Relaxed structures: P4/nmm Bi2OS2(001) on R-3m CdCl2(0001)

5 cells of Bi2OS2(001) on 6 of CdCl2(0001), with [100] along [1-210]; the film is strained by +1.0% and −2.8% in the plane and +0.9% along its normal. The learned potential PET-MAD placed the film on the substrate, for up to three pairs of terminations. DFT then relaxed up to 6 Å on each side of the interface, with the rest of the substrate held and the rest of the film rigid, and the same atoms of each slab alone.

The interface (40 Bi, 24 Cd, 48 Cl, 20 O and 40 S atoms), relaxed in r2SCAN+rVV10:
172
Lattice="3.8401 0 0 0 19.9539 0 0 0 64" pbc="T T F"
Cl 1.917 1.107 7.695
Cl 3.837 4.432 7.695
Cl 1.917 7.758 7.695
Cl 3.837 11.084 7.695
Cl 1.917 14.409 7.695
Cl 3.837 17.735 7.695
Cd 3.838 -0.001 9.138
Cd 1.918 3.325 9.138
Cd 3.838 6.651 9.138
Cd 1.918 9.976 9.138
Cd 3.838 13.302 9.138
Cd 1.918 16.627 9.138
Cl 3.838 2.217 10.574
Cl 1.918 5.542 10.574
Cl 3.838 8.868 10.574
Cl 1.918 12.194 10.574
Cl 3.838 15.519 10.574
Cl 1.918 18.845 10.574
Cl 0 0 13.536
Cl 1.92 3.326 13.536
Cl 0 6.651 13.536
Cl 1.92 9.977 13.536
Cl 0 13.303 13.536
Cl 1.92 16.628 13.536
Cd 0 2.217 14.975
Cd 1.92 5.543 14.975
Cd 0 8.868 14.975
Cd 1.92 12.194 14.975
Cd 0 15.52 14.975
Cd 1.92 18.845 14.975
Cl 1.92 1.109 16.415
Cl 0 4.434 16.415
Cl 1.92 7.76 16.415
Cl 0 11.086 16.415
Cl 1.92 14.411 16.415
Cl 0 17.737 16.415
Cl 0 2.217 19.328
Cl 1.92 5.543 19.328
Cl 0 8.868 19.328
Cl 1.92 12.194 19.328
Cl 0 15.52 19.328
Cl 1.92 18.845 19.328
Cd 1.92 1.109 20.767
Cd 0 4.434 20.767
Cd 1.92 7.76 20.767
Cd 0 11.086 20.767
Cd 1.92 14.411 20.767
Cd 0 17.737 20.767
Cl 0 0 22.207
Cl 1.92 3.326 22.207
Cl 0 6.651 22.207
Cl 1.92 9.977 22.207
Cl 0 13.303 22.207
Cl 1.92 16.628 22.207
Cl 1.923 1.113 25.05
Cl 0.005 4.438 25.082
Cl 0.004 17.695 25.138
Cl 1.924 7.798 25.178
Cl 1.922 14.399 25.236
Cl 0.003 11.08 25.267
Cd 0.005 0.012 26.478
Cd 1.923 3.309 26.511
Cd 0.006 6.626 26.553
Cd 1.922 16.649 26.625
Cd 1.923 9.965 26.708
Cd 0.003 13.311 26.683
Cl 3.839 2.21 27.942
Cl 1.928 18.918 27.946
Cl 1.929 5.49 27.958
Cl 0.001 8.796 28.09
Cl 1.925 12.194 28.114
Cl 3.84 15.567 28.083
S 1.839 2.199 31.299
S 1.838 10.176 31.305
S 1.838 14.175 31.307
S 1.836 6.202 31.42
S 1.836 18.148 31.41
Bi 3.751 0.204 31.694
Bi 3.751 4.197 31.692
Bi 3.752 8.194 31.721
Bi 3.752 12.178 31.678
Bi 3.752 16.16 31.723
S 3.753 0.216 34.176
S 3.752 4.183 34.175
S 3.752 8.203 34.204
S 3.753 12.178 34.16
S 3.752 16.155 34.206
Bi 1.833 2.201 35.539
Bi 1.833 6.192 35.539
Bi 1.833 10.183 35.539
Bi 1.833 14.174 35.539
Bi 1.833 18.164 35.539
O 1.834 0.205 36.787
O 3.752 2.201 36.826
O 1.834 4.196 36.787
O 3.752 6.192 36.826
O 1.834 8.187 36.787
O 3.752 10.183 36.826
O 1.834 12.178 36.787
O 3.752 14.174 36.826
O 1.834 16.169 36.787
O 3.752 18.164 36.826
Bi 3.754 0.206 38.075
Bi 3.754 4.197 38.075
Bi 3.754 8.187 38.075
Bi 3.754 12.178 38.075
Bi 3.754 16.169 38.075
S 1.832 2.201 39.449
S 1.832 6.192 39.449
S 1.832 10.183 39.449
S 1.832 14.174 39.449
S 1.832 18.165 39.449
Bi 1.83 2.201 41.956
Bi 1.83 6.192 41.956
Bi 1.83 10.183 41.956
Bi 1.83 14.174 41.956
Bi 1.83 18.165 41.956
S 3.751 0.204 42.353
S 3.751 4.195 42.353
S 3.751 8.186 42.353
S 3.751 12.177 42.353
S 3.751 16.168 42.353
S 1.837 2.2 45.308
S 1.837 6.191 45.308
S 1.837 10.182 45.308
S 1.837 14.173 45.308
S 1.837 18.163 45.308
Bi 3.756 0.206 45.705
Bi 3.756 4.197 45.705
Bi 3.756 8.187 45.705
Bi 3.756 12.178 45.705
Bi 3.756 16.169 45.705
S 3.754 0.205 48.213
S 3.754 4.196 48.213
S 3.754 8.187 48.213
S 3.754 12.178 48.213
S 3.754 16.169 48.213
Bi 1.833 2.201 49.582
Bi 1.833 6.192 49.582
Bi 1.833 10.183 49.582
Bi 1.833 14.174 49.582
Bi 1.833 18.164 49.582
O 1.834 0.205 50.83
O 1.834 4.196 50.83
O 1.834 8.187 50.83
O 1.834 12.178 50.83
O 1.834 16.169 50.83
O 3.752 2.201 50.869
O 3.752 6.192 50.869
O 3.752 10.183 50.869
O 3.752 14.174 50.869
O 3.752 18.164 50.869
Bi 3.754 0.206 52.118
Bi 3.754 4.197 52.118
Bi 3.754 8.187 52.118
Bi 3.754 12.178 52.118
Bi 3.754 16.169 52.118
S 1.835 2.203 53.469
S 1.835 6.194 53.469
S 1.835 10.185 53.469
S 1.835 14.175 53.469
S 1.835 18.166 53.469
Bi 1.827 2.203 55.96
Bi 1.827 6.194 55.96
Bi 1.827 10.185 55.96
Bi 1.827 14.176 55.96
Bi 1.827 18.166 55.96
S 3.757 0.208 56.344
S 3.757 4.199 56.344
S 3.757 8.189 56.344
S 3.757 12.18 56.344
S 3.757 16.171 56.344

The strained slab of P4/nmm Bi2OS2(001) alone (40 Bi, 20 O and 40 S atoms), relaxed in r2SCAN+rVV10:
100
Lattice="3.8401 0 0 0 19.9539 0 0 0 38.4" pbc="T T F"
S 1.845 2.196 6.685
S 1.844 6.185 6.684
S 1.844 10.178 6.686
S 1.844 14.167 6.687
S 1.845 18.158 6.688
Bi 3.75 0.209 7.065
Bi 3.751 4.2 7.067
Bi 3.75 8.191 7.064
Bi 3.75 12.182 7.067
Bi 3.75 16.171 7.069
S 3.755 0.202 9.557
S 3.757 4.194 9.56
S 3.756 8.185 9.556
S 3.755 12.176 9.559
S 3.755 16.168 9.56
Bi 1.837 2.199 10.911
Bi 1.837 6.19 10.911
Bi 1.837 10.18 10.911
Bi 1.837 14.171 10.911
Bi 1.837 18.162 10.911
O 1.838 0.203 12.159
O 3.756 2.199 12.198
O 1.838 4.194 12.159
O 3.756 6.189 12.198
O 1.838 8.184 12.159
O 3.756 10.18 12.198
O 1.838 12.175 12.159
O 3.756 14.171 12.198
O 1.838 16.166 12.159
O 3.756 18.162 12.198
Bi 3.758 0.203 13.447
Bi 3.758 4.194 13.447
Bi 3.758 8.185 13.447
Bi 3.758 12.176 13.447
Bi 3.758 16.166 13.447
S 1.836 2.199 14.82
S 1.836 6.19 14.82
S 1.836 10.181 14.82
S 1.836 14.171 14.82
S 1.836 18.162 14.82
Bi 1.834 2.199 17.328
Bi 1.834 6.19 17.328
Bi 1.834 10.181 17.328
Bi 1.834 14.171 17.328
Bi 1.834 18.162 17.328
S 3.755 0.202 17.725
S 3.755 4.193 17.725
S 3.755 8.184 17.725
S 3.755 12.174 17.725
S 3.755 16.165 17.725
S 1.841 2.198 20.68
S 1.841 6.189 20.68
S 1.841 10.179 20.68
S 1.841 14.17 20.68
S 1.841 18.161 20.68
Bi 3.76 0.203 21.077
Bi 3.76 4.194 21.077
Bi 3.76 8.185 21.077
Bi 3.76 12.176 21.077
Bi 3.76 16.166 21.077
S 3.757 0.203 23.585
S 3.757 4.194 23.585
S 3.757 8.184 23.585
S 3.757 12.175 23.585
S 3.757 16.166 23.585
Bi 1.837 2.199 24.954
Bi 1.837 6.19 24.954
Bi 1.837 10.18 24.954
Bi 1.837 14.171 24.954
Bi 1.837 18.162 24.954
O 1.838 0.203 26.201
O 3.756 2.199 26.241
O 1.838 4.194 26.201
O 3.756 6.189 26.241
O 1.838 8.184 26.201
O 3.756 10.18 26.241
O 1.838 12.175 26.201
O 3.756 14.171 26.241
O 1.838 16.166 26.201
O 3.756 18.162 26.241
Bi 3.758 0.203 27.49
Bi 3.758 4.194 27.49
Bi 3.758 8.185 27.49
Bi 3.758 12.176 27.49
Bi 3.758 16.166 27.49
S 1.838 2.201 28.841
S 1.838 6.191 28.841
S 1.838 10.182 28.841
S 1.838 14.173 28.841
S 1.838 18.164 28.841
Bi 1.831 2.201 31.332
Bi 1.831 6.191 31.332
Bi 1.831 10.182 31.332
Bi 1.831 14.173 31.332
Bi 1.831 18.164 31.332
S 3.761 0.205 31.715
S 3.761 4.196 31.715
S 3.761 8.187 31.715
S 3.761 12.178 31.715
S 3.761 16.169 31.715
